Relaxed structures: KTaO3/KTa0.5Sb0.5O3 on YInO3(001)

Each layer is strained to the substrate's lattice, and an alloy is one ordered cell. In a superlattice, the layers' middles were held while the interfaces relaxed.

Bulk KTa0.5Sb0.5O3, strained in its (001) plane, started from a⁻a⁻c⁻ tilts (KTa0.5Sb0.5O3), relaxed in r2SCAN:
{"group": "I4/mmm", "cell": {"a": 5.676, "c": 7.918}, "sites": [["K", "4d", 0, 0.5, 0.25], ["O", "4e", 0, 0, 0.25], ["O", "8h", 0.2497, 0.2497, 0], ["Sb", "2b", 0, 0, 0.5], ["Ta", "2a", 0, 0, 0]]}

A superlattice of the two layers (24 K, 72 O, 5 Sb and 19 Ta atoms), relaxed in r2SCAN:
120
Lattice="5.676 0 0 0 5.676 0 -0.0012 0 47.655" pbc="T T T"
O 0.002 0 1.978
K 2.841 0 1.975
K 0.003 2.838 1.975
O 2.84 2.838 1.977
Sb 0.001 0 3.956
O 1.423 1.422 3.954
O 4.256 1.422 3.954
Ta 2.839 2.838 3.961
O 1.423 4.254 3.954
O 4.256 4.255 3.954
O 0 0 5.934
K 2.838 0 5.939
K 0 2.838 5.939
O 2.839 2.838 5.945
Ta 0 0 7.917
O 1.417 1.417 7.917
O 4.259 1.417 7.918
Sb 2.838 2.838 7.917
O 1.417 4.259 7.917
O 4.258 4.259 7.918
O 0 0 9.897
K 2.837 0 9.897
K 0 2.838 9.897
O 2.837 2.838 9.896
Sb -0.001 0 11.876
O 1.42 1.421 11.877
O 4.255 1.421 11.875
Ta 2.837 2.838 11.876
O 1.42 4.255 11.877
O 4.254 4.255 11.875
K 2.837 0 13.855
O 5.674 0 13.855
K -0.001 2.838 13.855
O 2.838 2.838 13.856
Ta 0 0 15.834
O 1.416 1.416 15.834
O 4.259 1.417 15.834
Sb 2.838 2.838 15.834
O 1.416 4.259 15.834
O 4.259 4.26 15.834
O 0 0 17.819
K 2.838 0 17.814
K 0 2.838 17.814
O 2.838 2.838 17.808
Sb 0 0 19.799
O 1.422 1.422 19.8
O 4.254 1.422 19.801
Ta 2.838 2.838 19.794
O 1.422 4.254 19.8
O 4.254 4.254 19.801
O 0 0 21.778
K 2.838 0 21.781
K 0 2.838 21.781
O 2.838 2.838 21.779
Ta 0 0 23.767
O 1.42 1.42 23.771
O 4.256 1.42 23.771
Ta 2.838 2.838 23.765
O 1.42 4.256 23.771
O 4.256 4.256 23.771
O 0 0 25.749
K 2.838 0 25.755
K 0 2.838 25.755
O 2.838 2.838 25.76
Ta 0 0 27.747
O 1.418 1.418 27.746
O 4.257 1.418 27.746
Ta 2.838 2.838 27.743
O 1.418 4.258 27.746
O 4.257 4.258 27.746
O -0.001 0 29.735
K 2.837 0 29.736
K -0.001 2.838 29.736
O 2.837 2.838 29.737
Ta -0.001 0 31.728
O 1.418 1.419 31.728
O 4.256 1.419 31.728
Ta 2.837 2.838 31.728
O 1.418 4.257 31.728
O 4.256 4.257 31.728
O -0.001 0 33.718
K 2.837 0 33.718
K -0.001 2.838 33.718
O 2.837 2.838 33.718
Ta -0.001 0 35.709
O 1.418 1.419 35.709
O 4.256 1.419 35.709
Ta 2.837 2.838 35.709
O 1.418 4.257 35.709
O 4.256 4.257 35.709
O -0.001 0 37.7
K 2.837 0 37.7
K -0.001 2.838 37.7
O 2.837 2.838 37.7
Ta -0.001 0 39.69
O 1.418 1.419 39.69
O 4.256 1.419 39.69
Ta 2.837 2.838 39.691
O 1.418 4.257 39.69
O 4.256 4.257 39.69
O 0 0 41.681
K 2.838 0 41.68
K 0 2.838 41.68
O 2.838 2.838 41.679
Ta 0 0 43.668
O 1.419 1.418 43.669
O 4.258 1.418 43.669
Ta 2.838 2.838 43.672
O 1.419 4.258 43.669
O 4.258 4.258 43.669
O 0.001 0 45.665
K 2.84 0 45.66
K 0.002 2.838 45.66
O 2.839 2.838 45.654
Ta 0.003 0 47.646
O 1.421 1.419 47.642
O 4.258 1.42 47.642
Ta 2.841 2.838 47.647
O 1.421 4.257 47.642
O 4.258 4.256 47.642
